Relaxed structures from a DFT study of interstitial F at the C core of the basal 90° Shockley partial in SiC (P63mc)

They can include metastable forms and reference structures, such as a clean host or a free molecule. Learned potentials proposed many of the starting structures, and made any amorphous part.

The defect in the dipole's cell (C448FSi448, charge +1), relaxed in r2SCAN:
897
Lattice="19.5304 -20.1947 -1.4829 17.7455 20.1947 1.5496 0 0 12.3107" pbc="T T T"
Si 6.939 -4.875 -0.053
C 7.02 -3.002 -0.123
Si 5.346 -2.26 -0.108
C 19.1 -17.969 -0.029
Si 20.894 -17.34 -0.025
C 15.687 -15.426 -0.012
C 20.981 -15.448 -0.002
Si 17.46 -14.801 -0.004
Si 22.77 -14.819 0.007
C 17.499 -12.908 0.017
C 22.813 -12.916 0.031
Si 15.736 -12.279 0.015
Si 21.039 -12.282 0.027
C 10.43 -10.42 0.02
C 15.737 -10.399 0.032
C 21.052 -10.388 0.043
Si 13.965 -9.786 0.03
Si 19.272 -9.759 0.042
C 8.651 -7.956 -0.002
C 13.945 -7.907 0.046
Si 10.428 -7.372 0.028
C 10.427 -5.522 0.045
C 31.814 -5.316 0.029
Si 28.18 -4.573 0.038
C 33.737 -2.811 -0.005
C 28.17 -2.601 0.002
Si 31.967 -2.15 -0.021
Si 26.388 -12.306 0.052
C 26.399 -10.391 0.057
Si 24.619 -9.742 0.054
C 19.252 -7.863 0.059
C 24.616 -7.827 0.067
C 29.974 -7.823 0.054
Si 15.701 -7.264 0.056
Si 21.024 -7.229 0.066
Si 26.4 -7.173 0.069
C 15.65 -5.38 0.078
C 20.97 -5.338 0.086
C 26.385 -5.254 0.082
Si 12.166 -4.852 0.069
Si 17.398 -4.73 0.086
Si 22.739 -4.691 0.095
C 12.142 -2.972 0.106
C 17.284 -2.837 0.109
C 22.622 -2.798 0.124
Si 10.398 -2.497 0.116
Si 15.493 -2.225 0.115
Si 20.796 -2.186 0.117
Si 26.225 -2.074 0.132
C 15.259 -0.339 0.142
C 20.576 -0.303 0.136
Si 18.771 0.322 0.124
Si 13.439 0.274 0.176
Si 24.046 0.37 0.194
C 10.008 -0.648 0.311
C 25.84 -0.22 0.3
C 8.573 -0.793 0.553
C 29.62 -0.195 1.303
C 4.45 -2.861 1.449
Si 7.944 -2.466 1.378
C 2.937 -0.313 1.42
Si 4.755 0.31 1.377
Si 31.41 0.385 1.426
C 4.929 2.192 1.448
Si 18.24 -17.332 1.512
C 23.652 -15.462 1.545
C 18.326 -15.441 1.532
Si 14.831 -14.779 1.53
Si 20.106 -14.808 1.54
Si 7.77 -7.357 1.532
C 7.789 -5.495 1.508
C 31 -2.758 1.531
Si 2.716 -2.21 1.452
Si 34.669 -2.185 1.527
Si 29.209 -2.05 1.501
C 34.879 -0.291 1.491
Si 36.679 0.335 1.505
C 31.584 2.274 1.5
Si 6.754 2.787 1.467
Si 33.357 2.881 1.515
Si 28.164 3.019 1.525
C 6.815 4.686 1.506
C 28.177 4.867 1.54
Si 29.947 5.448 1.539
Si 10.43 10.442 1.546
C 15.801 12.31 1.531
C 21.101 12.284 1.532
Si 17.585 12.932 1.528
Si 22.871 12.882 1.531
Si 12.243 12.976 1.53
C 17.647 14.826 1.507
C 22.911 14.762 1.507
Si 14.099 15.485 1.504
Si 19.436 15.452 1.501
C 19.559 17.352 1.473
Si 17.811 17.996 1.473
C 14.857 -12.896 1.551
C 20.15 -12.911 1.561
C 25.485 -12.933 1.585
Si 13.091 -12.276 1.55
Si 18.381 -12.282 1.559
Si 23.708 -12.285 1.575
C 13.089 -10.41 1.565
C 18.389 -10.394 1.576
C 23.724 -10.383 1.589
Si 11.315 -9.814 1.562
Si 16.614 -9.767 1.575
Si 21.941 -9.75 1.587
Si 27.291 -9.741 1.599
C 11.306 -7.952 1.571
C 16.591 -7.878 1.593
C 21.929 -7.848 1.603
C 27.297 -7.815 1.604
Si 13.06 -7.311 1.588
Si 18.354 -7.244 1.6
Si 23.707 -7.206 1.609
Si 29.08 -7.167 1.592
C 13.028 -5.437 1.614
C 18.298 -5.356 1.622
C 23.666 -5.308 1.628
C 29.094 -5.234 1.578
Si 9.564 -4.948 1.59
Si 14.762 -4.761 1.622
Si 20.057 -4.713 1.629
Si 30.925 -4.659 1.565
Si 25.447 -4.643 1.632
C 9.606 -3.12 1.64
C 10.482 2.063 1.649
C 15.935 2.199 1.645
C 21.247 2.23 1.643
C 26.429 2.389 1.638
Si 12.294 2.764 1.644
Si 17.7 2.837 1.636
Si 22.986 2.877 1.644
C 12.228 4.666 1.605
C 17.612 4.725 1.609
C 22.919 4.761 1.609
Si 8.624 5.292 1.565
Si 14.017 5.329 1.602
Si 19.378 5.365 1.606
Si 24.662 5.43 1.595
C 8.634 7.221 1.559
C 13.989 7.237 1.579
C 19.338 7.258 1.582
C 24.642 7.3 1.575
C 29.954 7.317 1.558
Si 12.203 7.866 1.571
Si 17.557 7.879 1.578
Si 22.868 7.893 1.577
Si 28.179 7.916 1.56
C 12.206 9.778 1.552
C 17.55 9.771 1.557
C 22.856 9.766 1.56
Si 15.776 10.407 1.551
Si 21.088 10.395 1.554
Si 26.398 10.374 1.561
C 14.663 -2.866 1.653
C 19.937 -2.82 1.652
C 25.352 -2.744 1.668
Si 12.884 -2.278 1.668
Si 18.131 -2.202 1.651
Si 23.488 -2.155 1.668
C 12.571 -0.392 1.737
C 17.92 -0.317 1.664
C 23.218 -0.278 1.719
Si 16.109 0.307 1.673
Si 21.419 0.339 1.679
F 8.169 0.356 1.782
Si 10.715 0.162 1.864
Si 26.622 0.544 1.882
Si 28.831 0.547 2.807
C 5.543 -0.33 2.946
C 19.098 -17.969 3.05
Si 6.944 -4.845 3.029
C 7.033 -2.94 2.96
Si 5.333 -2.247 2.984
C 32.237 -0.263 2.979
Si 2.062 0.327 2.968
Si 34.033 0.349 3.025
C 2.234 2.217 2.994
C 29.007 2.394 3.043
Si 4.039 2.841 2.999
Si 30.765 2.942 3.046
C 14.978 14.841 3.046
C 20.295 14.813 3.044
Si 22.075 15.426 3.038
Si 16.779 15.466 3.041
C 16.897 17.364 3.017
Si 20.891 -17.34 3.055
C 15.688 -15.426 3.066
C 20.98 -15.447 3.077
Si 17.46 -14.801 3.074
Si 22.768 -14.815 3.089
C 17.499 -12.909 3.094
C 22.813 -12.913 3.11
Si 15.736 -12.279 3.093
Si 21.038 -12.281 3.105
Si 26.385 -12.302 3.133
C 10.429 -10.419 3.098
C 15.738 -10.4 3.11
C 21.051 -10.387 3.121
C 26.398 -10.389 3.135
Si 13.965 -9.786 3.109
Si 19.272 -9.759 3.12
Si 24.618 -9.74 3.132
C 8.65 -7.954 3.077
C 13.946 -7.907 3.125
C 19.252 -7.863 3.137
C 24.616 -7.826 3.145
C 29.974 -7.823 3.132
Si 10.426 -7.369 3.111
Si 15.701 -7.264 3.134
Si 21.023 -7.228 3.144
Si 26.4 -7.173 3.146
C 10.42 -5.519 3.135
C 31.814 -5.316 3.106
Si 28.18 -4.573 3.115
C 33.737 -2.811 3.072
C 28.17 -2.6 3.08
Si 31.967 -2.15 3.056
Si 7.234 0.401 3.135
C 7.593 2.23 3.099
C 34.203 2.239 3.051
C 9.519 4.63 3.126
C 14.931 4.707 3.147
C 20.274 4.738 3.149
C 25.544 4.831 3.135
C 30.811 4.815 3.073
Si 11.316 5.299 3.135
Si 5.921 5.353 3.05
Si 16.707 5.352 3.143
Si 22.029 5.381 3.144
Si 27.299 5.464 3.09
C 11.308 7.22 3.112
C 16.669 7.251 3.12
C 21.994 7.268 3.12
C 27.294 7.325 3.098
Si 9.53 7.872 3.098
Si 14.883 7.872 3.114
Si 20.219 7.883 3.117
Si 25.519 7.91 3.11
C 9.536 9.792 3.086
C 14.881 9.772 3.094
C 20.208 9.769 3.097
C 25.511 9.772 3.102
Si 13.105 10.417 3.088
Si 18.438 10.404 3.092
Si 23.738 10.384 3.096
C 13.127 12.329 3.071
C 18.46 12.301 3.07
C 23.742 12.26 3.076
Si 14.92 12.945 3.066
Si 20.236 12.919 3.067
C 15.65 -5.379 3.157
C 20.97 -5.337 3.164
C 26.385 -5.253 3.159
Si 12.147 -4.83 3.154
Si 17.398 -4.729 3.164
Si 22.739 -4.691 3.172
C 12.089 -2.939 3.198
C 17.282 -2.836 3.187
C 22.622 -2.798 3.202
Si 10.325 -2.423 3.223
Si 15.489 -2.223 3.195
Si 20.796 -2.186 3.194
Si 26.226 -2.074 3.21
C 15.249 -0.337 3.217
C 20.576 -0.303 3.213
Si 18.771 0.323 3.201
C 13.235 2.165 3.191
C 18.603 2.215 3.179
C 23.865 2.26 3.189
Si 9.523 2.703 3.166
Si 15.016 2.816 3.178
Si 20.356 2.851 3.177
Si 25.568 2.97 3.174
Si 13.423 0.273 3.26
Si 24.047 0.37 3.272
C 25.841 -0.219 3.378
C 9.88 -0.585 3.499
C 8.286 -0.551 4.221
C 29.621 -0.195 4.381
C 4.441 -2.87 4.526
Si 7.89 -2.385 4.519
Si 2.707 -2.213 4.535
C 2.896 -0.313 4.515
Si 4.682 0.319 4.508
Si 31.41 0.385 4.504
C 4.904 2.209 4.548
C 19.559 17.354 4.548
Si 17.81 17.997 4.55
C 18.004 19.893 4.526
Si 18.239 -17.332 4.591
C 23.645 -15.454 4.63
C 18.326 -15.441 4.611
Si 14.831 -14.779 4.608
Si 20.105 -14.808 4.619
C 14.857 -12.897 4.628
C 20.15 -12.91 4.639
Si 13.091 -12.277 4.628
Si 18.381 -12.282 4.637
C 13.089 -10.41 4.643
Si 11.315 -9.814 4.64
C 11.307 -7.952 4.649
Si 7.768 -7.351 4.607
C 7.781 -5.488 4.585
Si 30.925 -4.659 4.642
C 31 -2.758 4.609
Si 34.669 -2.185 4.605
Si 29.209 -2.05 4.579
C 34.878 -0.291 4.569
Si 36.677 0.335 4.584
C 31.585 2.273 4.577
Si 6.723 2.865 4.608
Si 33.357 2.881 4.592
Si 28.164 3.019 4.603
C 6.797 4.737 4.614
C 28.177 4.867 4.618
Si 29.947 5.448 4.617
C 8.634 7.229 4.638
C 29.953 7.317 4.636
Si 12.203 7.866 4.649
Si 28.179 7.917 4.638
C 12.206 9.779 4.63
C 17.55 9.771 4.634
C 22.857 9.767 4.637
Si 10.43 10.442 4.624
Si 15.776 10.408 4.629
Si 21.09 10.398 4.632
Si 26.398 10.376 4.639
C 15.801 12.31 4.608
C 21.103 12.288 4.61
Si 17.585 12.932 4.605
Si 22.875 12.889 4.609
Si 12.243 12.976 4.607
C 17.647 14.826 4.584
C 22.917 14.775 4.584
Si 14.1 15.486 4.582
Si 19.436 15.453 4.578
C 25.48 -12.92 4.672
Si 23.705 -12.28 4.656
C 18.389 -10.394 4.654
C 23.722 -10.379 4.667
Si 16.615 -9.767 4.653
Si 21.94 -9.748 4.664
Si 27.291 -9.74 4.677
C 16.591 -7.878 4.67
C 21.928 -7.846 4.68
C 27.297 -7.814 4.682
Si 13.059 -7.306 4.664
Si 18.355 -7.243 4.678
Si 23.707 -7.205 4.686
Si 29.08 -7.167 4.67
C 13.025 -5.43 4.688
C 18.299 -5.356 4.699
C 23.667 -5.308 4.705
C 29.094 -5.234 4.656
Si 9.546 -4.924 4.67
Si 14.759 -4.757 4.699
Si 20.057 -4.713 4.707
Si 25.447 -4.643 4.709
C 9.555 -3.088 4.731
C 14.656 -2.863 4.729
C 19.937 -2.82 4.73
C 25.352 -2.744 4.746
Si 12.874 -2.266 4.747
Si 18.131 -2.202 4.727
Si 23.488 -2.155 4.745
C 17.919 -0.317 4.74
Si 16.106 0.308 4.749
C 10.495 2.081 4.729
C 15.935 2.2 4.72
C 21.248 2.23 4.721
C 26.429 2.389 4.715
Si 12.299 2.768 4.721
Si 17.7 2.837 4.713
Si 22.986 2.877 4.721
C 12.231 4.67 4.682
C 17.612 4.725 4.686
C 22.919 4.761 4.686
Si 8.62 5.305 4.652
Si 14.018 5.331 4.68
Si 19.378 5.365 4.683
Si 24.662 5.43 4.672
C 13.989 7.238 4.656
C 19.338 7.258 4.659
C 24.642 7.301 4.653
Si 17.557 7.879 4.655
Si 22.868 7.893 4.655
C 12.568 -0.383 4.823
C 23.219 -0.278 4.796
Si 21.419 0.339 4.756
Si 10.694 0.179 4.947
Si 26.622 0.544 4.96
Si 7.469 0.229 5.88
Si 28.831 0.547 5.884
C 5.601 -0.35 5.979
C 19.095 -17.969 6.131
Si 20.886 -17.339 6.137
C 15.687 -15.426 6.144
Si 6.934 -4.855 6.113
C 7.008 -2.978 6.059
C 33.737 -2.811 6.15
Si 5.328 -2.253 6.059
Si 31.967 -2.15 6.134
C 32.237 -0.263 6.057
Si 2.046 0.328 6.06
Si 34.033 0.349 6.104
C 7.664 2.127 6.083
C 2.223 2.219 6.079
C 34.202 2.239 6.13
C 29.007 2.394 6.12
Si 4.026 2.847 6.088
Si 30.765 2.942 6.123
Si 5.912 5.373 6.144
C 13.127 12.329 6.149
C 18.459 12.301 6.147
Si 14.92 12.945 6.144
Si 20.235 12.919 6.145
C 14.977 14.842 6.124
C 20.292 14.811 6.121
Si 22.071 15.423 6.117
Si 16.779 15.466 6.119
C 16.897 17.364 6.094
C 20.976 -15.446 6.157
Si 17.459 -14.801 6.152
Si 22.764 -14.814 6.169
C 17.499 -12.908 6.172
C 22.81 -12.912 6.189
Si 15.736 -12.279 6.171
Si 21.037 -12.28 6.184
Si 26.386 -12.299 6.213
C 10.429 -10.419 6.175
C 15.737 -10.399 6.187
C 21.051 -10.387 6.199
C 26.399 -10.387 6.215
Si 13.965 -9.785 6.185
Si 19.272 -9.758 6.197
Si 24.618 -9.74 6.21
C 8.65 -7.952 6.151
C 13.946 -7.906 6.2
C 19.252 -7.863 6.214
C 24.616 -7.826 6.223
C 29.974 -7.822 6.21
Si 10.424 -7.364 6.184
Si 15.701 -7.263 6.211
Si 21.024 -7.228 6.222
Si 26.4 -7.173 6.224
C 10.417 -5.512 6.205
C 15.65 -5.379 6.233
C 20.971 -5.337 6.241
C 26.385 -5.253 6.237
C 31.814 -5.316 6.184
Si 12.146 -4.827 6.229
Si 17.398 -4.729 6.241
Si 28.18 -4.573 6.193
C 28.17 -2.6 6.157
Si 9.538 2.701 6.227
C 9.522 4.632 6.202
C 14.933 4.709 6.224
C 20.274 4.738 6.226
C 25.544 4.831 6.212
C 30.811 4.815 6.151
Si 11.318 5.3 6.213
Si 16.709 5.353 6.22
Si 22.029 5.381 6.221
Si 27.299 5.464 6.167
C 11.308 7.222 6.19
C 16.67 7.252 6.197
C 21.994 7.268 6.197
C 27.294 7.325 6.175
Si 9.53 7.873 6.178
Si 14.884 7.873 6.192
Si 20.219 7.883 6.194
Si 25.519 7.91 6.188
C 9.537 9.793 6.165
C 14.882 9.772 6.171
C 20.207 9.769 6.174
C 25.511 9.772 6.179
Si 13.105 10.418 6.166
Si 18.438 10.404 6.169
Si 23.738 10.385 6.173
C 23.741 12.262 6.153
Si 22.74 -4.691 6.25
C 12.089 -2.94 6.274
C 17.282 -2.836 6.263
C 22.623 -2.798 6.279
Si 10.328 -2.414 6.298
Si 15.489 -2.222 6.269
Si 20.797 -2.186 6.271
Si 26.226 -2.074 6.288
C 15.255 -0.336 6.295
C 20.577 -0.303 6.289
Si 13.429 0.276 6.335
Si 18.772 0.323 6.277
Si 24.047 0.37 6.349
C 13.242 2.168 6.268
C 18.604 2.215 6.255
C 23.865 2.26 6.267
Si 15.019 2.818 6.255
Si 20.356 2.852 6.254
Si 25.568 2.969 6.252
C 25.841 -0.22 6.455
C 9.9 -0.578 6.589
C 8.322 -0.565 7.247
C 29.62 -0.195 7.459
Si 4.741 0.303 7.546
C 4.434 -2.875 7.604
Si 7.895 -2.4 7.583
Si 2.708 -2.213 7.612
C 2.922 -0.315 7.581
C 34.876 -0.292 7.65
Si 31.41 0.385 7.582
C 4.925 2.194 7.608
Si 6.762 2.789 7.624
C 19.554 17.35 7.629
Si 17.806 17.996 7.63
C 17.994 19.893 7.611
Si 18.237 -17.331 7.67
C 23.651 -15.464 7.702
C 18.324 -15.44 7.689
Si 14.831 -14.779 7.686
Si 20.103 -14.807 7.698
C 14.857 -12.896 7.706
C 20.149 -12.91 7.718
C 25.485 -12.936 7.743
Si 13.091 -12.277 7.705
Si 18.381 -12.282 7.715
Si 23.708 -12.286 7.732
C 13.089 -10.411 7.719
C 18.389 -10.394 7.732
C 23.725 -10.383 7.745
Si 11.315 -9.814 7.716
Si 16.615 -9.767 7.73
Si 21.941 -9.75 7.742
C 11.306 -7.952 7.722
C 16.592 -7.878 7.747
Si 7.769 -7.358 7.684
Si 13.059 -7.307 7.739
Si 29.081 -7.167 7.748
C 7.783 -5.5 7.663
C 29.094 -5.234 7.734
Si 9.547 -4.928 7.744
Si 30.925 -4.659 7.72
C 31 -2.758 7.686
Si 34.668 -2.185 7.684
Si 29.209 -2.05 7.656
Si 36.674 0.335 7.666
C 31.584 2.273 7.655
Si 33.357 2.881 7.67
Si 28.164 3.019 7.68
C 6.811 4.692 7.668
C 28.177 4.867 7.695
Si 8.622 5.297 7.725
Si 24.662 5.43 7.75
Si 29.947 5.448 7.694
C 8.633 7.226 7.716
C 13.99 7.239 7.734
C 19.338 7.258 7.737
C 24.641 7.3 7.73
C 29.953 7.317 7.713
Si 12.204 7.867 7.726
Si 17.558 7.88 7.732
Si 22.868 7.893 7.732
Si 28.179 7.917 7.716
C 12.206 9.779 7.708
C 17.55 9.771 7.711
C 22.856 9.767 7.714
Si 10.43 10.443 7.703
Si 15.776 10.408 7.706
Si 21.088 10.396 7.709
Si 26.398 10.376 7.715
C 15.801 12.31 7.686
C 21.101 12.284 7.688
Si 17.584 12.931 7.683
Si 22.872 12.885 7.687
Si 12.243 12.976 7.685
C 17.645 14.825 7.661
C 22.91 14.765 7.663
Si 14.1 15.485 7.66
Si 19.434 15.451 7.657
Si 27.292 -9.74 7.755
C 21.929 -7.848 7.758
C 27.297 -7.814 7.76
Si 18.355 -7.244 7.755
Si 23.708 -7.205 7.764
C 13.027 -5.432 7.762
C 18.299 -5.356 7.775
C 23.667 -5.308 7.783
Si 14.761 -4.758 7.775
Si 20.058 -4.713 7.784
Si 25.447 -4.643 7.787
C 9.562 -3.095 7.805
C 14.661 -2.864 7.805
C 19.939 -2.821 7.806
C 25.352 -2.744 7.824
Si 12.881 -2.267 7.819
Si 18.133 -2.202 7.803
Si 23.488 -2.155 7.823
C 17.924 -0.317 7.816
Si 16.115 0.308 7.823
Si 21.419 0.339 7.834
C 10.509 2.082 7.801
C 15.938 2.201 7.797
C 21.247 2.23 7.798
C 26.429 2.389 7.793
Si 12.306 2.77 7.797
Si 17.702 2.838 7.79
Si 22.986 2.876 7.799
C 12.235 4.672 7.759
C 17.613 4.726 7.764
C 22.919 4.761 7.764
Si 14.021 5.332 7.757
Si 19.379 5.365 7.76
C 12.586 -0.383 7.9
C 23.218 -0.278 7.874
Si 10.72 0.181 8.021
Si 26.622 0.544 8.037
Si 7.488 0.212 8.856
C 5.622 -0.36 9.042
Si 28.831 0.547 8.962
C 7.009 -2.994 9.124
Si 5.333 -2.259 9.128
C 32.235 -0.263 9.135
Si 2.066 0.325 9.129
C 7.68 2.107 9.134
C 19.099 -17.969 9.206
Si 20.892 -17.34 9.21
C 15.687 -15.426 9.222
C 20.979 -15.448 9.232
Si 17.459 -14.801 9.23
Si 22.769 -14.819 9.242
C 17.498 -12.908 9.25
Si 15.736 -12.279 9.248
C 8.652 -7.958 9.229
Si 6.934 -4.868 9.185
C 33.737 -2.812 9.228
C 28.17 -2.601 9.235
Si 31.967 -2.15 9.212
Si 34.031 0.349 9.182
C 2.234 2.216 9.152
C 34.201 2.239 9.208
C 29.007 2.393 9.198
Si 4.043 2.836 9.151
Si 30.765 2.942 9.201
C 30.811 4.815 9.228
Si 5.922 5.346 9.206
Si 27.299 5.464 9.245
C 9.537 9.792 9.242
C 14.882 9.772 9.249
Si 13.105 10.418 9.244
Si 18.438 10.403 9.247
C 13.127 12.329 9.227
C 18.458 12.3 9.225
C 23.74 12.258 9.23
Si 14.92 12.945 9.222
Si 20.233 12.917 9.223
C 14.977 14.841 9.202
C 20.289 14.808 9.2
Si 22.068 15.419 9.194
Si 16.778 15.465 9.197
C 16.896 17.363 9.174
C 22.812 -12.916 9.265
Si 21.038 -12.282 9.261
Si 26.388 -12.306 9.287
C 10.43 -10.42 9.252
C 15.738 -10.4 9.265
C 21.052 -10.388 9.277
C 26.399 -10.392 9.29
Si 13.965 -9.786 9.262
Si 19.272 -9.759 9.275
Si 24.619 -9.742 9.287
C 13.946 -7.908 9.275
C 19.252 -7.863 9.292
C 24.617 -7.827 9.3
C 29.974 -7.823 9.287
Si 10.426 -7.37 9.26
Si 15.702 -7.264 9.287
Si 21.024 -7.229 9.299
Si 26.4 -7.173 9.302
C 10.421 -5.52 9.278
C 15.652 -5.38 9.308
C 20.97 -5.338 9.319
C 26.385 -5.254 9.315
C 31.814 -5.316 9.262
Si 12.15 -4.833 9.303
Si 17.4 -4.73 9.317
Si 22.74 -4.691 9.328
Si 28.18 -4.573 9.271
C 12.101 -2.946 9.347
C 17.288 -2.837 9.339
Si 15.498 -2.223 9.342
Si 20.796 -2.186 9.349
C 13.249 2.168 9.345
C 18.603 2.215 9.334
C 23.865 2.26 9.344
Si 9.547 2.694 9.292
Si 15.024 2.819 9.332
Si 20.356 2.851 9.332
Si 25.568 2.969 9.33
C 9.526 4.626 9.278
C 14.935 4.71 9.301
C 20.274 4.738 9.304
C 25.544 4.831 9.29
Si 11.32 5.299 9.288
Si 16.71 5.354 9.298
Si 22.029 5.381 9.299
C 11.309 7.221 9.267
C 16.67 7.252 9.275
C 21.994 7.268 9.275
C 27.294 7.324 9.253
Si 9.53 7.871 9.254
Si 14.884 7.873 9.269
Si 20.219 7.883 9.272
Si 25.519 7.909 9.265
C 20.207 9.767 9.252
C 25.511 9.771 9.256
Si 23.738 10.383 9.25
C 22.622 -2.798 9.357
Si 10.342 -2.424 9.363
Si 26.225 -2.074 9.365
C 15.27 -0.337 9.368
C 20.576 -0.303 9.368
Si 13.455 0.276 9.403
Si 18.772 0.323 9.356
Si 24.046 0.37 9.427
C 25.84 -0.22 9.533
C 9.912 -0.587 9.649
C 8.345 -0.584 10.225
C 29.62 -0.195 10.537
Si 7.906 -2.421 10.629
Si 4.758 0.296 10.611
Si 18.239 -17.331 10.746
C 7.786 -5.507 10.737
C 4.443 -2.875 10.681
Si 2.715 -2.214 10.688
Si 29.208 -2.05 10.734
C 2.937 -0.317 10.657
C 34.879 -0.291 10.726
Si 36.679 0.335 10.741
Si 31.409 0.385 10.66
C 4.935 2.186 10.679
C 31.584 2.274 10.733
Si 6.77 2.782 10.68
Si 33.356 2.881 10.748
C 6.817 4.683 10.74
C 17.645 14.825 10.74
C 22.908 14.76 10.74
Si 14.099 15.485 10.738
Si 19.434 15.451 10.734
C 19.556 17.35 10.707
Si 17.809 17.996 10.708
C 18.005 19.893 10.686
C 23.654 -15.466 10.777
C 18.326 -15.44 10.766
Si 14.831 -14.779 10.763
Si 20.105 -14.808 10.774
C 14.857 -12.896 10.784
C 20.15 -12.911 10.795
C 25.486 -12.939 10.818
Si 13.091 -12.277 10.783
Si 18.381 -12.282 10.793
Si 23.71 -12.288 10.808
C 13.09 -10.411 10.797
C 18.389 -10.394 10.809
C 23.725 -10.385 10.822
Si 11.315 -9.816 10.793
Si 16.614 -9.768 10.808
Si 21.942 -9.751 10.82
Si 27.292 -9.742 10.832
C 11.307 -7.954 10.8
C 16.591 -7.878 10.825
C 21.929 -7.848 10.836
C 27.297 -7.815 10.837
Si 7.77 -7.364 10.761
Si 13.062 -7.312 10.815
Si 18.355 -7.244 10.833
Si 23.708 -7.206 10.842
Si 29.08 -7.168 10.825
C 13.033 -5.44 10.835
C 29.094 -5.234 10.811
Si 9.552 -4.941 10.814
Si 30.925 -4.659 10.798
C 30.999 -2.759 10.764
Si 34.669 -2.185 10.761
Si 28.164 3.019 10.758
C 12.236 4.672 10.836
C 17.612 4.726 10.842
C 22.919 4.761 10.842
C 28.177 4.867 10.773
Si 8.626 5.292 10.799
Si 14.022 5.333 10.834
Si 19.378 5.365 10.839
Si 24.662 5.43 10.828
Si 29.947 5.448 10.772
C 8.635 7.221 10.793
C 13.991 7.239 10.811
C 19.338 7.258 10.815
C 24.642 7.3 10.808
C 29.954 7.317 10.791
Si 12.204 7.866 10.804
Si 17.558 7.879 10.811
Si 22.868 7.892 10.81
Si 28.18 7.916 10.793
C 12.206 9.778 10.786
C 17.55 9.771 10.79
C 22.856 9.765 10.792
Si 10.43 10.442 10.78
Si 15.776 10.407 10.784
Si 21.088 10.395 10.787
Si 26.399 10.373 10.793
C 15.8 12.31 10.764
C 21.1 12.282 10.765
Si 17.584 12.931 10.761
Si 22.871 12.881 10.764
Si 12.243 12.976 10.763
C 18.299 -5.356 10.854
C 23.666 -5.308 10.861
Si 14.766 -4.762 10.85
Si 20.057 -4.713 10.862
Si 25.447 -4.643 10.865
C 9.577 -3.109 10.871
C 14.674 -2.867 10.878
C 19.938 -2.821 10.885
C 25.352 -2.744 10.902
Si 12.901 -2.275 10.886
Si 18.132 -2.203 10.882
Si 23.488 -2.155 10.901
C 17.923 -0.318 10.897
Si 16.113 0.307 10.904
Si 21.419 0.339 10.912
C 10.52 2.075 10.872
C 15.936 2.2 10.878
C 21.247 2.23 10.876
C 26.429 2.389 10.871
Si 12.312 2.773 10.871
Si 17.701 2.837 10.869
Si 22.986 2.876 10.877
C 12.618 -0.388 10.959
C 23.218 -0.278 10.952
Si 10.787 0.177 11.05
Si 26.622 0.544 11.115
Si 7.49 0.222 11.801
Si 28.831 0.547 12.04
C 5.653 -0.363 12.125
C 32.236 -0.263 12.212
Si 2.07 0.325 12.201
C 7.685 2.097 12.208
C 2.237 2.216 12.226
Si 4.046 2.836 12.222
Si 34.033 0.349 12.259
C 34.203 2.239 12.285
C 29.006 2.394 12.276
Si 30.765 2.942 12.279
C 30.811 4.815 12.306
Si 5.925 5.343 12.278
Si 27.299 5.464 12.323
C 11.309 7.219 12.345
C 27.294 7.324 12.331
Si 9.53 7.869 12.331
Si 14.884 7.872 12.348
Si 25.519 7.909 12.343
C 9.537 9.79 12.32
C 14.882 9.772 12.327
C 20.207 9.767 12.33
C 25.511 9.771 12.334
Si 13.105 10.417 12.321
Si 18.438 10.403 12.325
Si 23.737 10.382 12.328
C 13.127 12.329 12.304
C 18.458 12.3 12.303
C 23.74 12.256 12.308
Si 14.92 12.945 12.3
Si 20.234 12.917 12.3
C 14.977 14.841 12.28
C 20.291 14.808 12.277
Si 22.071 15.418 12.27
Si 16.779 15.465 12.275
C 16.897 17.364 12.251
C 13.239 2.165 12.427
C 18.603 2.214 12.412
C 23.865 2.26 12.422
Si 9.548 2.69 12.364
Si 15.019 2.817 12.412
Si 20.356 2.851 12.41
Si 25.568 2.969 12.407
C 9.526 4.622 12.354
C 14.932 4.708 12.38
C 20.274 4.738 12.382
C 25.544 4.831 12.368
Si 11.319 5.297 12.366
Si 16.708 5.353 12.376
Si 22.029 5.381 12.377
C 16.669 7.251 12.353
C 21.994 7.267 12.353
Si 20.219 7.882 12.35
C 18.008 19.893 13.761
